Relaxed structures from a DFT study of O at the coincidence interface of Mo(110) with Ti(0001)

They can include metastable forms and reference structures, such as a clean host or a free molecule. Learned potentials proposed many of the starting structures, and made any amorphous part.

A periodic cell (Mo90OTi56), relaxed in r2SCAN with the first 29 atoms held:
147
Lattice="0 7.7175 0 -13.6428 0 0 -0.4604 0.2847 22.5876" pbc="T T T"
Ti -8.291 3.054 19.287
Ti -9.329 5.986 19.28
Ti -10.351 1.197 19.369
Ti -13.25 1.734 19.386
Ti -2.464 1.994 19.376
Ti -5.329 2.305 19.384
Ti -11.328 4.028 19.397
Ti -0.557 4.403 19.378
Ti -3.414 4.654 19.372
Ti -6.286 5.035 19.383
Ti -12.299 6.763 19.404
Ti -1.513 7.059 19.379
Ti -4.371 7.33 19.373
Ti -7.268 7.846 19.357
Mo -0.627 0.633 21.62
Mo -8.83 0.688 21.631
Mo -3.367 0.73 21.611
Mo -9.736 3.237 21.642
Mo -1.538 3.235 21.611
Mo -4.283 3.332 21.618
Mo -13.357 5.752 21.632
Mo -2.453 5.841 21.608
Mo -7.922 5.859 21.638
Mo -5.194 5.923 21.632
Mo -11.559 0.61 21.684
Mo -6.092 0.772 21.662
Mo -12.452 3.169 21.651
Mo -7.003 3.317 21.664
Mo -10.648 5.784 21.671
Mo -4.728 1.694 1.249
Mo -1.998 1.678 1.231
Mo -0.178 4.234 1.239
Mo -2.908 4.259 1.232
Mo -3.818 6.835 1.239
Mo -1.089 6.813 1.233
Mo -10.172 1.649 1.285
Mo -12.915 1.659 1.251
Mo -7.46 1.69 1.295
Mo -11.085 4.22 1.27
Mo -8.364 4.248 1.304
Mo -5.643 4.272 1.256
Mo -12.002 6.799 1.264
Mo -9.266 6.802 1.301
Mo -6.554 6.844 1.275
Mo -11.1 0.372 3.487
Mo -8.362 0.375 3.493
Mo -5.625 0.376 3.485
Mo -2.904 0.38 3.473
Mo -0.185 0.37 3.477
Mo -12.008 2.941 3.482
Mo -9.277 2.949 3.492
Mo -6.534 2.947 3.489
Mo -1.094 2.946 3.474
Mo -3.811 2.956 3.474
Mo -12.919 5.513 3.478
Mo -10.191 5.521 3.493
Mo -7.446 5.518 3.49
Mo -4.718 5.525 3.479
Mo -1.999 5.521 3.471
Mo -12.923 1.638 5.715
Mo -10.189 1.645 5.716
Mo -7.447 1.647 5.71
Mo -2 1.644 5.717
Mo -4.719 1.652 5.715
Mo -11.108 4.216 5.707
Mo -8.361 4.216 5.71
Mo -5.63 4.227 5.717
Mo -2.906 4.219 5.718
Mo -0.189 4.212 5.712
Mo -12.014 6.788 5.714
Mo -9.276 6.789 5.714
Mo -6.541 6.798 5.717
Mo -3.811 6.794 5.716
Mo -1.096 6.787 5.715
Mo -11.087 0.332 7.933
Mo -0.182 0.335 7.95
Mo -8.376 0.352 7.931
Mo -5.631 0.362 7.938
Mo -12.005 2.9 7.93
Mo -9.28 2.918 7.901
Mo -6.541 2.93 7.927
Mo -12.919 5.476 7.936
Mo -10.178 5.487 7.919
Mo -7.46 5.507 7.927
Mo -4.726 5.505 7.949
Mo -2.908 0.352 7.957
Mo -3.816 2.929 7.953
Mo -1.09 2.906 7.956
Mo -2.001 5.486 7.954
Mo -7.462 1.67 10.108
Mo -11.116 4.119 10.105
Mo -8.345 4.181 10.099
Mo -12.048 6.671 10.107
Mo -6.528 6.857 10.123
Mo -12.909 1.533 10.165
Mo -10.194 1.609 10.16
Mo -2.003 1.61 10.169
Mo -4.74 1.684 10.159
Mo -13.827 4.121 10.162
Mo -2.913 4.202 10.168
Mo -5.642 4.268 10.154
Mo -9.29 6.74 10.159
Mo -1.105 6.724 10.164
Mo -3.814 6.806 10.161
Ti -7.444 5.916 12.315
Ti -2.927 0.365 12.414
Ti -5.744 0.561 12.415
Ti -11.807 2.482 12.436
Ti -1.037 2.802 12.418
Ti -3.87 2.983 12.414
Ti -6.726 3.226 12.361
Ti -9.929 4.553 12.39
Ti -12.815 5.168 12.421
Ti -1.969 5.439 12.419
Ti -4.736 5.611 12.407
O -9.314 6.573 12.447
Ti -11.092 7.439 12.377
Ti -13.805 7.851 12.414
Ti -8.627 0.927 12.455
Ti -9.361 6.319 14.539
Ti -10.408 1.243 14.738
Ti -13.243 1.661 14.729
Ti -5.369 2.457 14.712
Ti -8.429 3.361 14.673
Ti -0.551 4.353 14.749
Ti -6.303 5.224 14.729
Ti -4.403 7.439 14.734
Ti -7.257 0.409 14.816
Ti -2.474 2.012 14.752
Ti -11.326 4.011 14.773
Ti -3.421 4.716 14.763
Ti -12.317 6.677 14.773
Ti -1.526 7.043 14.757
Ti -8.693 1.369 17.029
Ti -6.707 3.495 17.007
Ti -9.678 4.229 17.043
Ti -7.667 6.254 17.003
Ti -10.694 7.061 17.047
Ti -2.891 0.372 17.066
Ti -5.721 0.793 17.076
Ti -11.682 2.17 17.088
Ti -0.954 2.691 17.068
Ti -3.858 3.082 17.054
Ti -12.667 4.946 17.107
Ti -1.919 5.397 17.068
Ti -4.805 5.791 17.055
Ti -13.632 7.695 17.082

A periodic cell (Mo90OTi56), relaxed in r2SCAN with the first 29 atoms held:
147
Lattice="0 7.7175 0 -13.6428 0 0 -0.4604 0.2847 22.5876" pbc="T T T"
Ti -8.291 3.054 19.287
Ti -9.329 5.986 19.28
Ti -10.351 1.197 19.369
Ti -13.25 1.734 19.386
Ti -2.464 1.994 19.376
Ti -5.329 2.305 19.384
Ti -11.328 4.028 19.397
Ti -0.557 4.403 19.378
Ti -3.414 4.654 19.372
Ti -6.286 5.035 19.383
Ti -12.299 6.763 19.404
Ti -1.513 7.059 19.379
Ti -4.371 7.33 19.373
Ti -7.268 7.846 19.357
Mo -0.627 0.633 21.62
Mo -8.83 0.688 21.631
Mo -3.367 0.73 21.611
Mo -9.736 3.237 21.642
Mo -1.538 3.235 21.611
Mo -4.283 3.332 21.618
Mo -13.357 5.752 21.632
Mo -2.453 5.841 21.608
Mo -7.922 5.859 21.638
Mo -5.194 5.923 21.632
Mo -11.559 0.61 21.684
Mo -6.092 0.772 21.662
Mo -12.452 3.169 21.651
Mo -7.003 3.317 21.664
Mo -10.648 5.784 21.671
Mo -12.922 1.67 1.249
Mo -2.008 1.688 1.229
Mo -0.189 4.244 1.238
Mo -2.918 4.268 1.23
Mo -3.828 6.845 1.24
Mo -1.099 6.823 1.233
Mo -10.177 1.659 1.285
Mo -7.468 1.702 1.296
Mo -4.737 1.704 1.25
Mo -11.092 4.23 1.268
Mo -8.37 4.258 1.304
Mo -5.651 4.283 1.258
Mo -12.01 6.809 1.26
Mo -9.271 6.813 1.301
Mo -6.562 6.855 1.276
Mo -11.115 0.392 3.485
Mo -8.373 0.394 3.492
Mo -5.641 0.396 3.488
Mo -2.925 0.4 3.474
Mo -0.204 0.389 3.469
Mo -12.024 2.961 3.477
Mo -9.291 2.969 3.491
Mo -6.547 2.965 3.494
Mo -3.831 2.974 3.477
Mo -1.113 2.966 3.469
Mo -12.935 5.531 3.472
Mo -10.205 5.541 3.489
Mo -7.458 5.536 3.495
Mo -4.736 5.546 3.48
Mo -2.019 5.542 3.47
Mo -12.953 1.675 5.701
Mo -10.206 1.669 5.707
Mo -7.473 1.68 5.719
Mo -4.746 1.677 5.727
Mo -2.03 1.67 5.712
Mo -11.124 4.246 5.705
Mo -8.381 4.25 5.712
Mo -2.937 4.245 5.717
Mo -0.219 4.248 5.701
Mo -5.654 4.252 5.726
Mo -12.039 6.821 5.703
Mo -9.291 6.817 5.709
Mo -6.562 6.827 5.724
Mo -3.842 6.82 5.724
Mo -1.124 6.815 5.708
Mo -11.127 0.382 7.896
Mo -8.394 0.395 7.934
Mo -0.216 0.367 7.93
Mo -12.038 2.947 7.89
Mo -1.131 2.948 7.938
Mo -9.316 2.97 7.911
Mo -12.944 5.515 7.915
Mo -10.224 5.542 7.907
Mo -7.483 5.545 7.944
Mo -5.67 0.396 7.962
Mo -2.941 0.377 7.96
Mo -6.577 2.969 7.951
Mo -3.853 2.957 7.963
Mo -4.76 5.535 7.966
Mo -2.032 5.52 7.952
Mo -12.974 1.606 10.089
Mo -10.24 1.657 10.105
Mo -11.164 4.241 10.12
Mo -0.23 4.163 10.115
Mo -8.398 4.315 10.091
Mo -12.042 6.798 10.142
Mo -9.308 6.85 10.121
Mo -2.039 1.617 10.161
Mo -7.523 1.73 10.159
Mo -4.777 1.688 10.172
Mo -2.955 4.213 10.173
Mo -5.684 4.284 10.172
Mo -1.117 6.739 10.155
Mo -3.865 6.811 10.174
Mo -6.614 6.858 10.181
Ti -9.539 3.405 12.188
Ti -2.904 0.332 12.405
Ti -5.74 0.476 12.385
Ti -8.598 0.714 12.395
Ti -11.821 2.054 12.431
Ti -1.026 2.72 12.406
Ti -3.868 2.976 12.424
Ti -6.697 3.082 12.386
Ti -12.836 4.968 12.385
Ti -1.972 5.389 12.403
Ti -4.79 5.612 12.412
Ti -13.677 7.747 12.402
Ti -7.744 5.688 12.545
Ti -10.555 6.286 12.479
O -9.446 4.866 13.559
Ti -11.146 4.023 14.546
Ti -7.169 0.2 14.742
Ti -10.367 1.131 14.717
Ti -2.447 1.974 14.739
Ti -5.369 2.354 14.74
Ti -8.311 3.38 14.691
Ti -12.281 6.674 14.695
Ti -1.477 7.003 14.713
Ti -13.247 1.658 14.769
Ti -0.517 4.309 14.762
Ti -3.363 4.688 14.758
Ti -6.159 5.112 14.779
Ti -4.337 7.39 14.751
Ti -9.292 6.24 15.062
Ti -8.644 1.223 16.974
Ti -3.846 3.045 17.037
Ti -6.674 3.443 17.045
Ti -12.572 4.91 17.041
Ti -2.849 0.349 17.054
Ti -5.698 0.75 17.075
Ti -11.681 2.196 17.06
Ti -0.965 2.673 17.076
Ti -9.694 4.109 17.078
Ti -1.881 5.389 17.062
Ti -4.736 5.753 17.074
Ti -7.523 6.199 17.082
Ti -10.819 7.134 17.102
Ti -13.637 7.646 17.063

A periodic cell (Mo90OTi56), relaxed in r2SCAN with the first 29 atoms held:
147
Lattice="0 7.7175 0 -13.6428 0 0 -0.4604 0.2847 22.5876" pbc="T T T"
Ti -8.291 3.054 19.287
Ti -9.329 5.986 19.28
Ti -10.351 1.197 19.369
Ti -13.25 1.734 19.386
Ti -2.464 1.994 19.376
Ti -5.329 2.305 19.384
Ti -11.328 4.028 19.397
Ti -0.557 4.403 19.378
Ti -3.414 4.654 19.372
Ti -6.286 5.035 19.383
Ti -12.299 6.763 19.404
Ti -1.513 7.059 19.379
Ti -4.371 7.33 19.373
Ti -7.268 7.846 19.357
Mo -0.627 0.633 21.62
Mo -8.83 0.688 21.631
Mo -3.367 0.73 21.611
Mo -9.736 3.237 21.642
Mo -1.538 3.235 21.611
Mo -4.283 3.332 21.618
Mo -13.357 5.752 21.632
Mo -2.453 5.841 21.608
Mo -7.922 5.859 21.638
Mo -5.194 5.923 21.632
Mo -11.559 0.61 21.684
Mo -6.092 0.772 21.662
Mo -12.452 3.169 21.651
Mo -7.003 3.317 21.664
Mo -10.648 5.784 21.671
Mo -12.924 1.678 1.248
Mo -2.012 1.696 1.23
Mo -2.922 4.277 1.229
Mo -0.191 4.252 1.236
Mo -1.102 6.832 1.232
Mo -3.831 6.852 1.238
Mo -10.178 1.668 1.285
Mo -7.471 1.711 1.297
Mo -4.741 1.712 1.251
Mo -11.093 4.239 1.269
Mo -8.373 4.268 1.305
Mo -5.655 4.291 1.26
Mo -12.012 6.818 1.261
Mo -9.273 6.821 1.302
Mo -6.565 6.865 1.277
Mo -11.121 0.409 3.484
Mo -8.379 0.41 3.496
Mo -5.649 0.413 3.489
Mo -2.933 0.417 3.473
Mo -0.209 0.405 3.467
Mo -12.029 2.977 3.477
Mo -9.295 2.985 3.493
Mo -6.555 2.982 3.496
Mo -3.84 2.991 3.477
Mo -1.119 2.982 3.466
Mo -12.94 5.547 3.472
Mo -10.21 5.557 3.489
Mo -7.464 5.552 3.499
Mo -4.745 5.561 3.482
Mo -2.026 5.558 3.468
Mo -12.959 1.701 5.699
Mo -10.211 1.696 5.709
Mo -7.482 1.706 5.724
Mo -4.76 1.701 5.729
Mo -2.041 1.695 5.708
Mo -11.127 4.266 5.706
Mo -8.393 4.277 5.719
Mo -5.666 4.275 5.732
Mo -2.948 4.268 5.713
Mo -0.228 4.272 5.698
Mo -12.044 6.844 5.7
Mo -9.301 6.845 5.713
Mo -6.573 6.85 5.729
Mo -3.855 6.843 5.72
Mo -1.136 6.845 5.701
Mo -11.147 0.427 7.903
Mo -8.407 0.432 7.943
Mo -0.225 0.402 7.915
Mo -12.049 2.984 7.893
Mo -9.319 3.001 7.933
Mo -1.14 2.973 7.928
Mo -12.96 5.551 7.892
Mo -10.239 5.573 7.91
Mo -2.053 5.554 7.939
Mo -5.683 0.425 7.968
Mo -2.953 0.408 7.956
Mo -6.594 3.004 7.965
Mo -3.863 2.983 7.962
Mo -7.502 5.575 7.953
Mo -4.775 5.564 7.966
Mo -12.969 1.686 10.129
Mo -10.231 1.746 10.117
Mo -0.257 4.214 10.081
Mo -11.164 4.264 10.114
Mo -12.088 6.848 10.117
Mo -1.148 6.774 10.123
Mo -9.323 6.928 10.091
Mo -2.04 1.641 10.157
Mo -4.79 1.715 10.175
Mo -7.539 1.761 10.183
Mo -2.964 4.237 10.162
Mo -5.702 4.309 10.174
Mo -8.448 4.35 10.162
Mo -3.878 6.835 10.173
Mo -6.609 6.904 10.174
Ti -10.464 6.056 12.205
Ti -2.911 0.324 12.4
Ti -5.727 0.536 12.413
Ti -0.959 2.701 12.398
Ti -3.837 2.981 12.404
Ti -6.679 3.12 12.395
Ti -9.528 3.356 12.393
Ti -12.783 4.781 12.4
Ti -1.965 5.376 12.404
Ti -4.802 5.621 12.421
Ti -7.633 5.73 12.395
Ti -13.785 7.656 12.38
Ti -8.68 0.62 12.538
Ti -11.495 1.232 12.467
O -10.383 7.546 13.556
Ti -12.083 6.714 14.542
Ti -13.208 1.648 14.694
Ti -2.413 1.965 14.708
Ti -11.322 3.842 14.678
Ti -3.387 4.656 14.745
Ti -6.303 5.063 14.748
Ti -9.238 6.11 14.733
Ti -5.276 2.366 14.75
Ti -8.118 2.934 14.772
Ti -0.533 4.354 14.77
Ti -1.464 6.994 14.753
Ti -4.306 7.374 14.758
Ti -7.11 7.831 14.799
Ti -10.242 1.249 15.031
Ti -0.949 2.637 17.046
Ti -9.663 4.022 16.963
Ti -12.61 4.944 17.049
Ti -4.779 5.74 17.04
Ti -13.549 7.631 17.025
Ti -2.832 0.36 17.058
Ti -5.679 0.737 17.074
Ti -8.525 1.21 17.094
Ti -11.769 2.194 17.095
Ti -3.794 3.032 17.056
Ti -6.618 3.453 17.076
Ti -1.912 5.375 17.067
Ti -7.601 6.159 17.066
Ti -10.706 6.962 17.085

A periodic cell (Mo90OTi56), relaxed in r2SCAN with the first 29 atoms held:
147
Lattice="0 7.7175 0 -13.6428 0 0 -0.4604 0.2847 22.5876" pbc="T T T"
Ti -8.291 3.054 19.287
Ti -9.329 5.986 19.28
Ti -10.351 1.197 19.369
Ti -13.25 1.734 19.386
Ti -2.464 1.994 19.376
Ti -5.329 2.305 19.384
Ti -11.328 4.028 19.397
Ti -0.557 4.403 19.378
Ti -3.414 4.654 19.372
Ti -6.286 5.035 19.383
Ti -12.299 6.763 19.404
Ti -1.513 7.059 19.379
Ti -4.371 7.33 19.373
Ti -7.268 7.846 19.357
Mo -0.627 0.633 21.62
Mo -8.83 0.688 21.631
Mo -3.367 0.73 21.611
Mo -9.736 3.237 21.642
Mo -1.538 3.235 21.611
Mo -4.283 3.332 21.618
Mo -13.357 5.752 21.632
Mo -2.453 5.841 21.608
Mo -7.922 5.859 21.638
Mo -5.194 5.923 21.632
Mo -11.559 0.61 21.684
Mo -6.092 0.772 21.662
Mo -12.452 3.169 21.651
Mo -7.003 3.317 21.664
Mo -10.648 5.784 21.671
Mo -12.914 1.67 1.248
Mo -4.73 1.706 1.247
Mo -2 1.69 1.228
Mo -0.18 4.246 1.236
Mo -2.911 4.269 1.228
Mo -3.818 6.847 1.238
Mo -1.091 6.825 1.23
Mo -10.17 1.661 1.282
Mo -7.461 1.704 1.293
Mo -11.084 4.231 1.267
Mo -8.363 4.261 1.301
Mo -5.644 4.285 1.256
Mo -12.002 6.81 1.261
Mo -9.264 6.816 1.298
Mo -6.554 6.857 1.273
Mo -11.102 0.393 3.482
Mo -8.362 0.395 3.49
Mo -5.629 0.399 3.482
Mo -2.91 0.403 3.467
Mo -0.189 0.391 3.469
Mo -12.01 2.962 3.476
Mo -9.277 2.97 3.49
Mo -6.535 2.968 3.487
Mo -3.816 2.978 3.473
Mo -1.098 2.968 3.469
Mo -12.92 5.532 3.47
Mo -10.192 5.541 3.489
Mo -7.448 5.54 3.49
Mo -4.723 5.549 3.476
Mo -2.003 5.544 3.469
Mo -12.927 1.675 5.702
Mo -10.188 1.678 5.705
Mo -7.453 1.682 5.713
Mo -4.725 1.687 5.716
Mo -2.007 1.677 5.709
Mo -0.193 4.246 5.702
Mo -11.102 4.25 5.699
Mo -8.36 4.25 5.707
Mo -5.634 4.261 5.717
Mo -2.915 4.256 5.708
Mo -12.016 6.822 5.698
Mo -9.275 6.82 5.709
Mo -6.541 6.83 5.717
Mo -3.817 6.829 5.713
Mo -1.102 6.818 5.703
Mo -11.093 0.365 7.903
Mo -8.378 0.41 7.915
Mo -5.637 0.406 7.941
Mo -2.912 0.392 7.949
Mo -0.184 0.366 7.923
Mo -12.005 2.939 7.917
Mo -9.29 2.966 7.91
Mo -6.549 2.981 7.936
Mo -1.112 2.961 7.924
Mo -12.916 5.502 7.917
Mo -10.186 5.527 7.9
Mo -2.007 5.529 7.948
Mo -7.465 5.555 7.926
Mo -3.822 2.973 7.95
Mo -4.729 5.548 7.951
Mo -12.994 1.685 10.034
Mo -7.459 1.745 10.107
Mo -13.822 4.197 10.141
Mo -11.089 4.214 10.145
Mo -8.356 4.277 10.123
Mo -11.995 6.735 10.095
Mo -6.538 6.906 10.133
Mo -10.172 1.625 10.164
Mo -4.727 1.735 10.158
Mo -2.003 1.657 10.156
Mo -5.64 4.325 10.15
Mo -2.906 4.257 10.167
Mo -9.22 6.789 10.154
Mo -1.084 6.767 10.15
Mo -3.82 6.858 10.17
O -11.853 0.656 11.485
Ti -2.881 0.389 12.417
Ti -5.73 0.648 12.406
Ti -0.988 2.78 12.424
Ti -3.839 3.035 12.409
Ti -6.692 3.333 12.393
Ti -12.696 5.085 12.435
Ti -1.935 5.441 12.413
Ti -4.792 5.694 12.409
Ti -7.662 6.076 12.409
Ti -13.612 7.83 12.38
Ti -8.6 1.196 12.479
Ti -9.647 4.099 12.513
Ti -11.716 2.321 12.551
Ti -10.682 7.115 12.553
Ti -7.299 0.257 14.719
Ti -2.476 2.022 14.737
Ti -5.361 2.454 14.711
Ti -8.265 3.094 14.741
Ti -0.538 4.322 14.742
Ti -3.429 4.718 14.733
Ti -6.337 5.198 14.705
Ti -1.492 7.041 14.731
Ti -4.386 7.434 14.729
Ti -10.3 1.12 14.793
Ti -13.258 1.602 14.755
Ti -11.342 3.912 14.79
Ti -9.279 5.961 14.775
Ti -12.317 6.612 14.764
Ti -5.737 0.787 17.047
Ti -6.668 3.511 17.048
Ti -2.871 0.37 17.055
Ti -8.632 1.287 17.079
Ti -11.684 2.136 17.098
Ti -0.952 2.672 17.066
Ti -3.839 3.069 17.059
Ti -9.675 4.129 17.059
Ti -12.644 4.917 17.104
Ti -1.912 5.389 17.052
Ti -4.792 5.78 17.054
Ti -7.623 6.245 17.061
Ti -10.709 7.015 17.074
Ti -13.629 7.655 17.083

A periodic cell (Mo90OTi56), relaxed in r2SCAN with the first 29 atoms held:
147
Lattice="0 7.7175 0 -13.6428 0 0 -0.4604 0.2847 22.5876" pbc="T T T"
Ti -8.291 3.054 19.287
Ti -9.329 5.986 19.28
Ti -10.351 1.197 19.369
Ti -13.25 1.734 19.386
Ti -2.464 1.994 19.376
Ti -5.329 2.305 19.384
Ti -11.328 4.028 19.397
Ti -0.557 4.403 19.378
Ti -3.414 4.654 19.372
Ti -6.286 5.035 19.383
Ti -12.299 6.763 19.404
Ti -1.513 7.059 19.379
Ti -4.371 7.33 19.373
Ti -7.268 7.846 19.357
Mo -0.627 0.633 21.62
Mo -8.83 0.688 21.631
Mo -3.367 0.73 21.611
Mo -9.736 3.237 21.642
Mo -1.538 3.235 21.611
Mo -4.283 3.332 21.618
Mo -13.357 5.752 21.632
Mo -2.453 5.841 21.608
Mo -7.922 5.859 21.638
Mo -5.194 5.923 21.632
Mo -11.559 0.61 21.684
Mo -6.092 0.772 21.662
Mo -12.452 3.169 21.651
Mo -7.003 3.317 21.664
Mo -10.648 5.784 21.671
Mo -12.914 1.664 1.249
Mo -4.728 1.699 1.247
Mo -1.998 1.683 1.229
Mo -0.18 4.239 1.236
Mo -2.908 4.263 1.231
Mo -3.818 6.841 1.236
Mo -1.089 6.819 1.231
Mo -10.17 1.653 1.282
Mo -7.46 1.696 1.293
Mo -11.084 4.224 1.268
Mo -8.362 4.253 1.3
Mo -5.641 4.278 1.255
Mo -12.002 6.803 1.261
Mo -9.264 6.808 1.298
Mo -6.552 6.849 1.272
Mo -11.1 0.38 3.483
Mo -8.358 0.382 3.488
Mo -5.624 0.385 3.481
Mo -2.905 0.39 3.471
Mo -0.187 0.379 3.473
Mo -12.009 2.948 3.474
Mo -9.276 2.956 3.49
Mo -6.533 2.956 3.486
Mo -3.812 2.965 3.473
Mo -1.095 2.956 3.471
Mo -12.919 5.52 3.472
Mo -10.19 5.529 3.487
Mo -7.444 5.526 3.488
Mo -4.718 5.535 3.476
Mo -2 5.531 3.467
Mo -12.925 1.653 5.703
Mo -10.186 1.657 5.699
Mo -7.444 1.66 5.707
Mo -4.718 1.667 5.714
Mo -2.003 1.661 5.712
Mo -11.102 4.23 5.7
Mo -8.357 4.23 5.705
Mo -5.626 4.241 5.716
Mo -2.906 4.236 5.714
Mo -0.191 4.226 5.705
Mo -12.015 6.801 5.705
Mo -9.272 6.803 5.704
Mo -6.538 6.811 5.716
Mo -3.811 6.811 5.714
Mo -1.096 6.8 5.711
Mo -11.091 0.339 7.915
Mo -8.377 0.373 7.915
Mo -5.628 0.379 7.938
Mo -0.192 0.356 7.93
Mo -12.002 2.901 7.908
Mo -9.275 2.937 7.892
Mo -1.093 2.928 7.946
Mo -6.542 2.956 7.925
Mo -12.91 5.484 7.926
Mo -10.18 5.491 7.898
Mo -7.459 5.532 7.921
Mo -4.723 5.527 7.949
Mo -2.907 0.371 7.954
Mo -3.814 2.949 7.954
Mo -1.996 5.509 7.952
Mo -12.913 1.585 10.127
Mo -7.429 1.702 10.091
Mo -13.813 4.149 10.147
Mo -11.082 4.125 10.086
Mo -8.307 4.206 10.13
Mo -5.628 4.304 10.146
Mo -12.058 6.794 10.059
Mo -6.559 6.877 10.127
Mo -10.176 1.621 10.151
Mo -1.991 1.634 10.168
Mo -4.723 1.711 10.158
Mo -2.903 4.238 10.173
Mo -9.251 6.761 10.159
Mo -3.812 6.835 10.163
Mo -1.081 6.752 10.159
O -10.935 5.7 11.513
Ti -2.904 0.381 12.411
Ti -5.756 0.645 12.403
Ti -8.651 1.25 12.416
Ti -11.747 2.371 12.444
Ti -0.994 2.779 12.418
Ti -3.851 3.034 12.409
Ti -6.708 3.356 12.386
Ti -12.688 5.149 12.39
Ti -1.946 5.451 12.419
Ti -4.791 5.695 12.409
Ti -13.698 7.831 12.42
Ti -9.764 4.37 12.539
Ti -7.641 6.109 12.452
Ti -10.735 7.29 12.642
Ti -7.338 0.331 14.711
Ti -13.227 1.619 14.745
Ti -2.478 2.027 14.732
Ti -5.373 2.478 14.708
Ti -8.288 3.156 14.74
Ti -0.551 4.346 14.744
Ti -3.436 4.732 14.734
Ti -6.341 5.233 14.709
Ti -1.528 7.055 14.737
Ti -4.413 7.457 14.725
Ti -10.352 1.23 14.813
Ti -11.387 3.913 14.771
Ti -9.302 6.051 14.814
Ti -12.339 6.621 14.762
Ti -5.75 0.798 17.048
Ti -6.681 3.529 17.043
Ti -2.888 0.383 17.058
Ti -8.637 1.304 17.065
Ti -11.704 2.166 17.108
Ti -0.959 2.682 17.059
Ti -3.845 3.081 17.057
Ti -9.692 4.142 17.056
Ti -12.653 4.935 17.101
Ti -1.918 5.399 17.056
Ti -4.791 5.79 17.055
Ti -7.616 6.267 17.062
Ti -10.737 7.064 17.081
Ti -13.64 7.673 17.087

A periodic cell (Mo90OTi56), relaxed in r2SCAN with the first 29 atoms held:
147
Lattice="0 7.7175 0 -13.6428 0 0 -0.4604 0.2847 22.5876" pbc="T T T"
Ti -8.291 3.054 19.287
Ti -9.329 5.986 19.28
Ti -10.351 1.197 19.369
Ti -13.25 1.734 19.386
Ti -2.464 1.994 19.376
Ti -5.329 2.305 19.384
Ti -11.328 4.028 19.397
Ti -0.557 4.403 19.378
Ti -3.414 4.654 19.372
Ti -6.286 5.035 19.383
Ti -12.299 6.763 19.404
Ti -1.513 7.059 19.379
Ti -4.371 7.33 19.373
Ti -7.268 7.846 19.357
Mo -0.627 0.633 21.62
Mo -8.83 0.688 21.631
Mo -3.367 0.73 21.611
Mo -9.736 3.237 21.642
Mo -1.538 3.235 21.611
Mo -4.283 3.332 21.618
Mo -13.357 5.752 21.632
Mo -2.453 5.841 21.608
Mo -7.922 5.859 21.638
Mo -5.194 5.923 21.632
Mo -11.559 0.61 21.684
Mo -6.092 0.772 21.662
Mo -12.452 3.169 21.651
Mo -7.003 3.317 21.664
Mo -10.648 5.784 21.671
Mo -4.731 1.704 1.25
Mo -2.001 1.686 1.23
Mo -0.183 4.243 1.238
Mo -2.912 4.267 1.231
Mo -3.821 6.844 1.24
Mo -1.092 6.823 1.234
Mo -12.916 1.669 1.252
Mo -10.173 1.659 1.285
Mo -7.463 1.701 1.297
Mo -11.088 4.23 1.27
Mo -8.365 4.258 1.305
Mo -5.644 4.283 1.258
Mo -12.005 6.809 1.263
Mo -9.267 6.813 1.302
Mo -6.556 6.855 1.275
Mo -11.105 0.39 3.489
Mo -8.366 0.393 3.493
Mo -5.631 0.394 3.488
Mo -2.911 0.397 3.474
Mo -0.192 0.389 3.475
Mo -12.013 2.959 3.48
Mo -9.282 2.968 3.494
Mo -6.538 2.963 3.493
Mo -3.818 2.973 3.477
Mo -1.099 2.964 3.474
Mo -12.923 5.529 3.478
Mo -10.195 5.539 3.491
Mo -7.45 5.536 3.494
Mo -4.725 5.544 3.479
Mo -2.006 5.539 3.473
Mo -12.931 1.671 5.712
Mo -10.195 1.671 5.716
Mo -7.459 1.678 5.718
Mo -4.728 1.677 5.721
Mo -2.011 1.67 5.716
Mo -11.109 4.245 5.715
Mo -8.366 4.245 5.711
Mo -2.916 4.245 5.718
Mo -0.196 4.237 5.713
Mo -5.637 4.253 5.72
Mo -12.027 6.817 5.705
Mo -9.281 6.815 5.713
Mo -6.548 6.827 5.721
Mo -3.822 6.82 5.721
Mo -1.105 6.812 5.713
Mo -11.1 0.377 7.921
Mo -8.383 0.396 7.93
Mo -0.196 0.367 7.936
Mo -12.009 2.941 7.935
Mo -9.297 2.958 7.931
Mo -6.552 2.97 7.941
Mo -12.926 5.508 7.93
Mo -10.2 5.525 7.903
Mo -7.465 5.539 7.932
Mo -5.647 0.396 7.952
Mo -2.921 0.377 7.956
Mo -1.101 2.943 7.951
Mo -3.828 2.96 7.958
Mo -4.737 5.537 7.956
Mo -2.009 5.515 7.957
Mo -12.966 1.572 10.113
Mo -7.449 1.758 10.126
Mo -8.379 4.289 10.11
Mo -12.036 6.74 10.104
Mo -9.272 6.797 10.111
Mo -10.209 1.643 10.16
Mo -2.026 1.629 10.165
Mo -4.737 1.708 10.162
Mo -13.83 4.155 10.166
Mo -11.116 4.227 10.155
Mo -2.926 4.231 10.17
Mo -5.663 4.301 10.162
Mo -1.104 6.743 10.163
Mo -3.836 6.823 10.168
Mo -6.566 6.887 10.159
Ti -8.369 0.841 12.318
Ti -2.903 0.365 12.417
Ti -5.67 0.52 12.406
Ti -12.02 2.385 12.371
Ti -1.09 2.782 12.414
Ti -3.86 3.007 12.416
Ti -6.687 3.192 12.438
Ti -12.741 5.146 12.425
Ti -1.969 5.447 12.418
Ti -4.801 5.616 12.411
Ti -7.663 5.865 12.371
Ti -10.869 7.229 12.4
Ti -13.748 7.824 12.42
O -10.236 1.522 12.45
Ti -9.548 3.576 12.455
Ti -10.288 1.291 14.55
Ti -5.351 2.394 14.726
Ti -11.325 3.952 14.708
Ti -0.533 4.339 14.722
Ti -6.303 5.154 14.715
Ti -9.383 6.093 14.716
Ti -1.498 7.029 14.742
Ti -7.258 0.232 14.751
Ti -13.247 1.645 14.774
Ti -2.469 1.997 14.755
Ti -3.419 4.683 14.759
Ti -12.278 6.699 14.764
Ti -4.367 7.393 14.762
Ti -8.274 3.203 14.894
Ti -8.67 1.262 17.032
Ti -11.622 2.141 17.046
Ti -9.752 4.218 17.046
Ti -7.644 6.196 17.02
Ti -2.872 0.361 17.064
Ti -5.745 0.77 17.059
Ti -0.95 2.69 17.063
Ti -3.84 3.047 17.064
Ti -6.621 3.5 17.071
Ti -12.636 4.912 17.08
Ti -1.902 5.387 17.057
Ti -4.795 5.778 17.056
Ti -10.711 7.086 17.056
Ti -13.64 7.659 17.09
